Relaxed structures: Fm-3m Co2FeGa(111) on P63/mmc Mg(0001)

4 cells of Co2FeGa(111) on 7 of Mg(0001), with [01-1] along [5-4-10]; the film is strained by +4.0% and +4.0% in the plane and −4.4% along its normal. The learned potential PET-MAD placed the film on the substrate, for up to three pairs of terminations. DFT then relaxed up to 6 Å on each side of the interface, with the rest of the substrate held and the rest of the film rigid, and the same atoms of each slab alone.

The interface (32 Co, 16 Fe, 16 Ga and 35 Mg atoms), relaxed in r2SCAN+rVV10:
99
Lattice="-1.5709 8.1625 0 -6.2835 -5.4417 0 0 0 38.4" pbc="T T F"
Mg -6.283 -1.814 7.269
Mg -3.142 -1.814 7.269
Mg -4.713 0.907 7.269
Mg -1.571 0.907 7.269
Mg -6.283 3.628 7.269
Mg -3.142 3.628 7.269
Mg -1.571 6.349 7.269
Mg -6.282 -3.629 9.885
Mg -4.711 -0.908 9.885
Mg -1.57 -0.908 9.885
Mg -6.282 1.813 9.885
Mg -3.14 1.813 9.885
Mg -4.711 4.534 9.885
Mg -1.57 4.534 9.885
Mg -6.284 -1.814 12.482
Mg -3.142 -1.814 12.482
Mg -4.713 0.907 12.482
Mg -1.571 0.907 12.482
Mg -6.284 3.628 12.482
Mg -3.142 3.628 12.482
Mg -1.571 6.349 12.482
Mg -6.375 -3.621 14.895
Mg -6.259 1.769 14.891
Mg -4.705 4.619 14.899
Mg -1.589 4.551 15.02
Mg -1.569 -0.922 15.435
Mg -3.149 1.865 15.443
Mg -4.769 -0.891 15.46
Mg -6.303 3.631 17.064
Mg -6.734 -2.239 17.676
Mg -7.283 0.751 17.682
Mg -3.317 4.214 17.675
Mg -3.807 -1.934 18.436
Mg -1.164 0.398 18.438
Mg -4.496 1.503 18.425
Co -6.294 3.622 19.529
Co -5.749 -0.513 19.573
Co -2.307 2.493 19.572
Co -2.986 6.168 19.571
Fe -6.256 -2.786 20.34
Fe -3.159 -0.002 20.35
Fe -7.055 1.418 20.341
Fe -4.015 4.073 20.342
Co -3.942 -2.252 21.047
Co -0.823 0.439 21.049
Co -4.71 1.798 21.045
Co -1.585 4.534 20.992
Ga -5.515 -0.457 21.938
Ga -2.37 2.26 21.939
Ga -6.301 3.62 21.929
Ga -3.162 6.339 21.938
Co -6.303 -2.723 22.711
Co -3.159 -0.007 22.706
Co -7.089 1.349 22.713
Co -3.94 4.074 22.712
Fe -3.944 -2.272 23.503
Fe -0.807 0.445 23.503
Fe -4.728 1.802 23.502
Fe -1.589 4.526 23.499
Co -5.518 -0.466 24.32
Co -2.375 2.256 24.321
Co -6.302 3.615 24.313
Co -3.16 6.337 24.32
Ga -6.303 -2.733 25.146
Ga -3.161 -0.012 25.146
Ga -7.088 1.348 25.146
Ga -3.947 4.069 25.146
Co -3.946 -2.28 25.926
Co -0.805 0.441 25.926
Co -4.732 1.802 25.926
Co -1.59 4.522 25.926
Fe -5.517 -0.466 26.706
Fe -2.376 2.255 26.706
Fe -6.303 3.615 26.706
Fe -3.161 6.336 26.706
Co -6.303 -2.733 27.487
Co -3.161 -0.012 27.487
Co -7.088 1.348 27.487
Co -3.947 4.069 27.487
Ga -3.946 -2.28 28.267
Ga -0.805 0.441 28.267
Ga -4.732 1.802 28.267
Ga -1.59 4.522 28.267
Co -5.517 -0.466 29.047
Co -2.376 2.255 29.047
Co -6.303 3.615 29.047
Co -3.161 6.336 29.047
Fe -6.303 -2.733 29.828
Fe -3.161 -0.012 29.828
Fe -7.088 1.348 29.828
Fe -3.947 4.069 29.828
Co -3.946 -2.28 30.608
Co -0.805 0.441 30.608
Co -4.732 1.802 30.608
Co -1.59 4.522 30.608
Ga -5.517 -0.466 31.388
Ga -2.376 2.255 31.388
Ga -6.303 3.615 31.388
Ga -3.161 6.336 31.388

The strained slab of Fm-3m Co2FeGa(111) alone (32 Co, 16 Fe and 16 Ga atoms), relaxed in r2SCAN+rVV10:
64
Lattice="-1.5709 8.1625 0 -6.2835 -5.4417 0 0 0 25.6" pbc="T T F"
Co -5.5 -0.422 6.864
Co -2.359 2.299 6.864
Co -6.286 3.66 6.864
Co -3.144 6.38 6.864
Fe -6.289 -2.696 7.654
Fe -3.147 0.025 7.654
Fe -7.074 1.385 7.654
Fe -3.933 4.106 7.654
Co -3.94 -2.25 8.204
Co -0.799 0.471 8.204
Co -4.726 1.832 8.204
Co -1.584 4.552 8.204
Ga -5.507 -0.434 9.21
Ga -2.366 2.287 9.21
Ga -6.293 3.647 9.21
Ga -3.151 6.368 9.21
Co -6.293 -2.702 9.979
Co -3.151 0.019 9.979
Co -7.078 1.379 9.979
Co -3.936 4.1 9.979
Fe -3.937 -2.25 10.757
Fe -0.795 0.471 10.757
Fe -4.722 1.831 10.757
Fe -1.58 4.552 10.757
Co -5.508 -0.439 11.58
Co -2.367 2.282 11.58
Co -6.294 3.642 11.58
Co -3.152 6.363 11.58
Ga -6.296 -2.71 12.41
Ga -3.154 0.01 12.41
Ga -7.081 1.371 12.41
Ga -3.939 4.092 12.41
Co -3.939 -2.257 13.19
Co -0.798 0.464 13.19
Co -4.725 1.824 13.19
Co -1.583 4.545 13.19
Fe -5.51 -0.443 13.97
Fe -2.369 2.278 13.97
Fe -6.296 3.638 13.97
Fe -3.154 6.359 13.97
Co -6.296 -2.71 14.751
Co -3.154 0.01 14.751
Co -7.081 1.371 14.751
Co -3.939 4.092 14.751
Ga -3.939 -2.257 15.531
Ga -0.798 0.464 15.531
Ga -4.725 1.824 15.531
Ga -1.583 4.545 15.531
Co -5.51 -0.443 16.311
Co -2.369 2.278 16.311
Co -6.296 3.638 16.311
Co -3.154 6.359 16.311
Fe -6.296 -2.71 17.091
Fe -3.154 0.01 17.091
Fe -7.081 1.371 17.091
Fe -3.939 4.092 17.091
Co -3.939 -2.257 17.872
Co -0.798 0.464 17.872
Co -4.725 1.824 17.872
Co -1.583 4.545 17.872
Ga -5.51 -0.443 18.652
Ga -2.369 2.278 18.652
Ga -6.296 3.638 18.652
Ga -3.154 6.359 18.652

The interface (32 Co, 16 Fe, 16 Ga and 35 Mg atoms), relaxed in r2SCAN+rVV10:
99
Lattice="-1.5709 8.1625 0 -6.2835 -5.4417 0 0 0 38.4" pbc="T T F"
Mg -6.283 -1.814 7.205
Mg -3.142 -1.814 7.205
Mg -4.713 0.907 7.205
Mg -1.571 0.907 7.205
Mg -6.283 3.628 7.205
Mg -3.142 3.628 7.205
Mg -1.571 6.349 7.205
Mg -6.282 -3.629 9.821
Mg -4.711 -0.908 9.821
Mg -1.57 -0.908 9.821
Mg -6.282 1.813 9.821
Mg -3.14 1.813 9.821
Mg -4.711 4.534 9.821
Mg -1.57 4.534 9.821
Mg -6.284 -1.814 12.418
Mg -3.142 -1.814 12.418
Mg -4.713 0.907 12.418
Mg -1.571 0.907 12.418
Mg -6.284 3.628 12.418
Mg -3.142 3.628 12.418
Mg -1.571 6.349 12.418
Mg -4.806 -0.916 14.844
Mg -4.686 4.473 14.837
Mg -1.569 -0.821 14.851
Mg -6.309 1.824 14.996
Mg -6.284 -3.63 15.188
Mg -3.178 1.818 15.194
Mg -1.59 4.568 15.181
Mg -3.154 -1.836 16.992
Mg -5.14 0.498 17.575
Mg -5.759 3.466 17.578
Mg -1.74 6.879 17.575
Mg -2.856 4.085 18.047
Mg -5.99 -2.321 18.1
Mg -2.18 0.873 18.093
Ga -6.23 -4.609 19.547
Ga -7.097 -0.367 19.544
Ga -4.051 2.222 19.544
Ga -3.172 -1.812 19.559
Co -1.598 2.706 20.144
Co -4.742 -0.039 20.188
Co -5.504 4.107 20.187
Co -2.419 6.806 20.188
Fe -5.547 -2.28 21.003
Fe -2.385 0.462 20.996
Fe -6.316 1.807 20.976
Fe -3.158 4.516 20.988
Co -6.315 -4.543 21.866
Co -3.173 -1.823 21.86
Co -7.1 -0.459 21.863
Co -3.96 2.262 21.863
Ga -4.743 -0.009 22.63
Ga -1.604 2.712 22.614
Ga -5.528 4.074 22.631
Ga -2.392 6.794 22.63
Co -5.533 -2.278 23.4
Co -2.391 0.441 23.399
Co -6.317 1.804 23.396
Co -3.172 4.524 23.398
Fe -6.319 -4.549 24.244
Fe -3.177 -1.829 24.241
Fe -7.104 -0.469 24.242
Fe -3.962 2.252 24.243
Co -4.75 -0.02 25.062
Co -1.608 2.701 25.062
Co -5.535 4.061 25.062
Co -2.393 6.782 25.062
Ga -5.535 -2.288 25.843
Ga -2.393 0.433 25.843
Ga -6.321 1.794 25.843
Ga -3.179 4.514 25.843
Co -6.321 -4.555 26.623
Co -3.179 -1.834 26.623
Co -7.106 -0.474 26.623
Co -3.964 2.247 26.623
Fe -4.75 -0.02 27.403
Fe -1.608 2.701 27.403
Fe -5.535 4.061 27.403
Fe -2.393 6.782 27.403
Co -5.535 -2.288 28.184
Co -2.393 0.433 28.184
Co -6.321 1.794 28.184
Co -3.179 4.514 28.184
Ga -6.321 -4.555 28.964
Ga -3.179 -1.834 28.964
Ga -7.106 -0.474 28.964
Ga -3.964 2.247 28.964
Co -4.75 -0.02 29.744
Co -1.608 2.701 29.744
Co -5.535 4.061 29.744
Co -2.393 6.782 29.744
Fe -5.535 -2.288 30.524
Fe -2.393 0.433 30.524
Fe -6.321 1.794 30.524
Fe -3.179 4.514 30.524
Co -6.321 -4.555 31.305
Co -3.179 -1.834 31.305
Co -7.106 -0.474 31.305
Co -3.964 2.247 31.305

The strained slab of Fm-3m Co2FeGa(111) alone (32 Co, 16 Fe and 16 Ga atoms), relaxed in r2SCAN+rVV10:
64
Lattice="-1.5709 8.1625 0 -6.2835 -5.4417 0 0 0 25.6" pbc="T T F"
Ga -6.313 -4.526 6.878
Ga -3.171 -1.806 6.878
Ga -7.098 -0.445 6.878
Ga -3.956 2.276 6.878
Co -4.747 -0.007 7.56
Co -1.606 2.713 7.56
Co -5.533 4.074 7.56
Co -2.391 6.795 7.56
Fe -5.532 -2.272 8.321
Fe -2.39 0.449 8.321
Fe -6.317 1.809 8.321
Fe -3.175 4.53 8.321
Co -6.319 -4.545 9.213
Co -3.177 -1.824 9.213
Co -7.104 -0.464 9.213
Co -3.962 2.257 9.213
Ga -4.749 -0.012 9.992
Ga -1.607 2.709 9.992
Ga -5.534 4.069 9.992
Ga -2.392 6.79 9.992
Co -5.534 -2.279 10.739
Co -2.392 0.442 10.739
Co -6.319 1.803 10.739
Co -3.178 4.523 10.739
Fe -6.318 -4.543 11.594
Fe -3.176 -1.822 11.594
Fe -7.104 -0.461 11.594
Fe -3.962 2.259 11.594
Co -4.748 -0.01 12.41
Co -1.606 2.711 12.41
Co -5.534 4.071 12.41
Co -2.392 6.792 12.41
Ga -5.534 -2.278 13.19
Ga -2.392 0.443 13.19
Ga -6.319 1.804 13.19
Ga -3.177 4.524 13.19
Co -6.319 -4.545 13.97
Co -3.177 -1.824 13.97
Co -7.104 -0.464 13.97
Co -3.963 2.257 13.97
Fe -4.748 -0.01 14.751
Fe -1.606 2.711 14.751
Fe -5.534 4.071 14.751
Fe -2.392 6.792 14.751
Co -5.534 -2.278 15.531
Co -2.392 0.443 15.531
Co -6.319 1.804 15.531
Co -3.177 4.524 15.531
Ga -6.319 -4.545 16.311
Ga -3.177 -1.824 16.311
Ga -7.104 -0.464 16.311
Ga -3.963 2.257 16.311
Co -4.748 -0.01 17.091
Co -1.606 2.711 17.091
Co -5.534 4.071 17.091
Co -2.392 6.792 17.091
Fe -5.534 -2.278 17.872
Fe -2.392 0.443 17.872
Fe -6.319 1.804 17.872
Fe -3.177 4.524 17.872
Co -6.319 -4.545 18.652
Co -3.177 -1.824 18.652
Co -7.104 -0.464 18.652
Co -3.963 2.257 18.652
